Relaxed structures: P63/mmc Mg(0001) on P6/mmm ScB2(0001)

1 cell of Mg(0001) on 1 of ScB2(0001), with [2-1-10] along [11-20]; the film is strained by +0.1% and +0.1% in the plane and +0.1% along its normal. The learned potential PET-MAD placed the film on the substrate, for up to three pairs of terminations. DFT then relaxed up to 6 Å on each side of the interface, with the rest of the substrate held and the rest of the film rigid, and the same atoms of each slab alone.

The interface (8 B, 5 Mg and 4 Sc atoms), relaxed in r2SCAN+rVV10:
17
Lattice="3.1433 0 0 -1.5716 2.7222 0 0 0 38.4" pbc="T T F"
Sc 3.137 0.003 7.062
B 1.569 0.906 8.772
B -0.004 1.814 8.77
Sc 0 0.002 10.558
B 1.572 0.907 12.312
B 0 1.815 12.312
Sc 0 0 14.076
B 1.572 0.907 15.835
B -0.002 1.816 15.835
Sc 3.142 0.001 17.6
B 1.572 0.907 19.325
B -0.002 1.816 19.311
Mg -1.571 2.722 20.971
Mg 1.594 0.892 23.59
Mg -1.555 2.708 26.151
Mg 1.59 0.892 28.748
Mg -1.555 2.708 31.365

The slab of P6/mmm ScB2(0001) alone (8 B and 4 Sc atoms), relaxed in r2SCAN+rVV10:
12
Lattice="3.1433 0 0 -1.5716 2.7222 0 0 0 25.6" pbc="T T F"
Sc 3.137 0.003 6.704
B 1.569 0.906 8.413
B -0.004 1.814 8.412
Sc 0 0.002 10.199
B 1.572 0.907 11.953
B 0 1.815 11.953
Sc 0 0 13.718
B 1.569 0.909 15.462
B 0.003 1.813 15.462
Sc 0 0 17.282
B 1.552 0.918 18.88
B 0.02 1.804 18.88

The strained slab of P63/mmc Mg(0001) alone (5 Mg atoms), relaxed in r2SCAN+rVV10:
5
Lattice="3.1433 0 0 -1.5716 2.7222 0 0 0 24" pbc="T T F"
Mg -1.565 2.71 6.789
Mg 1.585 0.898 9.403
Mg -1.562 2.709 11.997
Mg 1.583 0.894 14.594
Mg -1.562 2.71 17.211
